Relaxed crystal structures

YNi2Zn (Pmma), relaxed in r2SCAN:
{"group": "Pmma", "cell": {"a": 4.916, "b": 3.94, "c": 6.565}, "sites": [["Y", "2e", 0.25, 0, 0.295], ["Ni", "2b", 0, 0.5, 0], ["Ni", "2e", 0.25, 0, 0.8843], ["Zn", "2f", 0.25, 0.5, 0.6627]]}

NiAuZn2 (Fm-3m), relaxed in r2SCAN:
{"group": "Fm-3m", "cell": {"a": 6.02}, "sites": [["Ni", "4a", 0, 0, 0], ["Au", "4b", 0.5, 0.5, 0.5], ["Zn", "8c", 0.25, 0.25, 0.25]]}

MgNiZn2 (Fm-3m), relaxed in r2SCAN:
{"group": "Fm-3m", "cell": {"a": 6.018}, "sites": [["Ni", "4a", 0, 0, 0], ["Mg", "4b", 0.5, 0.5, 0.5], ["Zn", "8c", 0.25, 0.25, 0.25]]}

MgNiZn2 (F-43m), relaxed in r2SCAN:
{"group": "F-43m", "cell": {"a": 6.022}, "sites": [["Zn", "4a", 0, 0, 0], ["Mg", "4b", 0.5, 0.5, 0.5], ["Ni", "4c", 0.25, 0.25, 0.25], ["Zn", "4d", 0.75, 0.75, 0.75]]}

Ni4Zn5Sb4 (P-43m), relaxed in r2SCAN:
{"group": "P-43m", "cell": {"a": 5.993}, "sites": [["Zn", "1a", 0, 0, 0], ["Ni", "1b", 0.5, 0.5, 0.5], ["Ni", "3d", 0.5, 0, 0], ["Zn", "4e", 0.256, 0.256, 0.256], ["Sb", "4e", 0.7391, 0.7391, 0.7391]]}

CaNiZn (P63/mmc), relaxed in r2SCAN:
{"group": "P6_3/mmc", "cell": {"a": 4.128, "c": 7.927}, "sites": [["Ca", "2a", 0, 0, 0], ["Ni", "2c", "1/3", "2/3", 0.25], ["Zn", "2d", "1/3", "2/3", 0.75]]}

YNiZn (P63/mmc), relaxed in r2SCAN:
{"group": "P6_3/mmc", "cell": {"a": 4.19, "c": 7.231}, "sites": [["Y", "2a", 0, 0, 0], ["Ni", "2c", "1/3", "2/3", 0.25], ["Zn", "2d", "1/3", "2/3", 0.75]]}
